Relaxed structures: PtTe2 on In2Se3-oct

In the stack, the two sheets are strained by up to about 3% to share a cell.

The stack (In14Pt7Se21Te14), relaxed in r2SCAN+rVV10:
56
Lattice="10.575 0 0 -5.2875 9.1582 0 0 0 27.0935" pbc="T T F"
Se 0 0 6.979
Se 6.797 1.308 6.982
Se 3.023 2.617 6.981
Se -0.755 3.923 6.981
Se 6.043 5.233 6.981
Se 2.266 6.543 6.981
Se -1.512 7.85 6.981
In 4.531 0.871 8.237
In 0.757 2.179 8.235
In 7.553 3.489 8.237
In 3.776 4.799 8.236
In -0.001 6.105 8.235
In -3.779 7.414 8.234
In 3.023 8.724 8.235
Se 0.755 2.179 10.746
Se 3.778 4.798 10.749
Se -0.001 6.105 10.746
Se -3.777 7.415 10.746
Se 3.022 8.722 10.748
Se 4.531 0.873 10.752
Se 7.553 3.488 10.752
In 2.263 0.438 12.432
In 9.062 1.736 12.43
In 5.291 3.053 12.436
In 1.515 4.36 12.421
In -2.27 5.669 12.426
In 4.538 6.98 12.43
In 0.751 8.292 12.426
Se 0.002 0.001 13.779
Se 6.796 1.309 13.779
Se 3.029 2.621 13.77
Se -0.748 3.916 13.754
Se 6.041 5.233 13.777
Se 2.259 6.552 13.754
Se -1.519 7.842 13.766
Te 8.625 0.603 17.294
Te 1.81 1.906 17.3
Te 5.596 3.223 17.29
Te -1.207 4.541 17.315
Te 2.583 5.831 17.315
Te 6.354 7.154 17.293
Te -0.438 8.46 17.304
Pt 0.308 0.168 18.691
Pt 4.086 1.481 18.683
Pt 7.861 2.785 18.684
Pt 1.064 4.092 18.692
Pt 4.848 5.402 18.688
Pt -1.957 6.717 18.691
Pt 1.824 8.02 18.688
Te 6.351 1.042 20.069
Te -0.45 2.347 20.076
Te 3.334 3.66 20.072
Te 7.113 4.967 20.074
Te 0.31 6.277 20.074
Te 4.09 7.58 20.08
Te -2.713 8.899 20.079
